Relaxed surfaces of Ho2PSe (Pmmn)

Miller indices refer to the conventional cell with roughly a = 4.0 Å, b = 5.7 Å, c = 8.1 Å. A slab's termination, or an adsorbate's site, needn't be the most stable one. Unless it was free, the lattice is the bulk crystal's, which may come from another functional.

A (010) slab (8 Ho, 4 P and 4 Se atoms), relaxed in RPBE:
16
Lattice="4.0378 0 0 0 8.2043 0 0 0 23.911" pbc="T T F"
Se 1.009 5.12 7.492
P 1.009 1.041 7.612
Ho 3.028 2.914 7.812
Ho 3.028 7.324 7.883
Ho 1.009 5.322 10.481
Ho 1.009 0.905 10.559
Se 3.028 3.117 10.558
P 3.028 7.187 10.561
P 1.009 1.017 13.35
Ho 3.028 2.882 13.43
Se 1.009 5.087 13.353
Ho 3.028 7.299 13.352
Ho 1.009 0.881 16.028
Ho 1.009 5.29 16.099
P 3.028 7.164 16.299
Se 3.028 3.084 16.419

A (010) slab with N added as an adsorbate (16 Ho, 1 N, 8 P and 8 Se atoms), relaxed in RPBE with the first 16 atoms held:
33
Lattice="8.0755 0 0 0 8.2043 0 0 0 23.911" pbc="T T F"
Se 1.009 5.12 6.242
Se 5.047 5.12 6.242
P 1.009 1.041 6.362
P 5.047 1.041 6.362
Ho 3.028 2.914 6.562
Ho 7.066 2.914 6.562
Ho 3.028 7.324 6.633
Ho 7.066 7.324 6.633
Ho 1.009 5.322 9.231
Ho 5.047 5.322 9.231
Ho 1.009 0.905 9.309
Ho 5.047 0.905 9.309
Se 3.028 3.117 9.308
Se 7.066 3.117 9.308
P 3.028 7.187 9.311
P 7.066 7.187 9.311
P 1.024 1.012 12.095
P 5.033 1.012 12.095
Ho 3.028 7.274 12.104
Ho 7.066 7.285 12.091
Ho 3.028 2.92 12.181
Ho 7.066 2.873 12.176
Se 1 5.081 12.152
Se 5.056 5.081 12.152
Ho 1.081 0.945 14.775
Ho 4.976 0.945 14.775
Ho 0.866 5.335 15.034
Ho 5.19 5.335 15.034
P 7.066 7.389 15.046
Se 7.066 2.949 15.055
P 3.028 7.182 15.068
Se 3.028 3.141 15.176
N 7.066 5.914 15.991

A (010) slab (12 Ho, 6 P and 6 Se atoms), relaxed in r2SCAN:
24
Lattice="3.9924 0 0 0 8.0888 0 0 0 29.468" pbc="T T F"
Se 2.994 3.043 7.5
P 2.994 7.065 7.613
Ho 0.998 5.201 7.78
Ho 0.998 0.884 7.862
Ho 2.994 2.856 10.437
P 0.998 1.007 10.534
Se 0.998 5.014 10.509
Ho 2.994 7.191 10.503
Ho 0.998 0.898 13.311
Se 2.994 3.074 13.309
Ho 0.998 5.228 13.321
P 2.994 7.076 13.331
P 0.998 1.013 16.137
Ho 2.994 2.861 16.147
Se 0.998 5.015 16.159
Ho 2.994 7.191 16.157
P 2.994 7.082 18.934
Ho 0.998 0.898 18.965
Se 2.994 3.075 18.959
Ho 0.998 5.233 19.031
Ho 2.994 7.205 21.606
Ho 2.994 2.887 21.688
P 0.998 1.024 21.855
Se 0.998 5.045 21.967

A (102) slab (16 Ho, 8 P and 8 Se atoms), relaxed in r2SCAN:
32
Lattice="5.6512 0 0 0 11.3659 0 0 0 24.1138" pbc="T T F"
Se 1.413 0.098 7.663
Se 4.238 2.879 7.654
P 1.413 5.766 7.733
P 4.238 8.612 7.748
Ho 1.413 8.492 7.924
Ho 1.413 3.058 8.021
Ho 4.238 5.839 7.998
Ho 4.238 11.308 7.952
Ho 1.413 5.698 10.586
Ho 4.238 8.493 10.58
Se 4.238 0.071 10.663
Ho 1.413 0.216 10.72
P 1.413 2.937 10.654
Ho 4.238 3.027 10.708
P 4.238 5.778 10.667
Se 1.413 8.653 10.67
P 1.413 0.126 13.447
Ho 1.413 2.877 13.406
Ho 4.238 5.688 13.394
Se 4.238 8.617 13.444
Ho 4.238 0.205 13.528
P 4.238 2.966 13.46
Se 1.413 5.833 13.45
Ho 1.413 8.777 13.533
Ho 1.413 0.065 16.116
Ho 4.238 2.846 16.093
Ho 1.413 5.962 16.162
Ho 4.238 8.778 16.19
P 4.238 0.138 16.381
P 1.413 8.658 16.366
Se 1.413 3.025 16.46
Se 4.238 5.805 16.451

A (001) slab (8 Ho, 4 P and 4 Se atoms), relaxed in r2SCAN:
16
Lattice="3.9924 0 0 0 5.6512 0 0 0 29.5731" pbc="T T F"
Se 2.994 1.413 7.62
Ho 2.994 4.238 8.028
Ho 0.998 1.413 9.768
P 0.998 4.238 9.757
P 2.994 1.413 11.732
Ho 2.994 4.238 11.661
Ho 0.998 1.413 13.583
Se 0.998 4.238 13.833
Se 2.994 1.413 15.741
Ho 2.994 4.238 15.99
P 0.998 4.238 17.841
Ho 0.998 1.413 17.912
P 2.994 1.413 19.816
Ho 2.994 4.238 19.805
Ho 0.998 1.413 21.545
Se 0.998 4.238 21.953
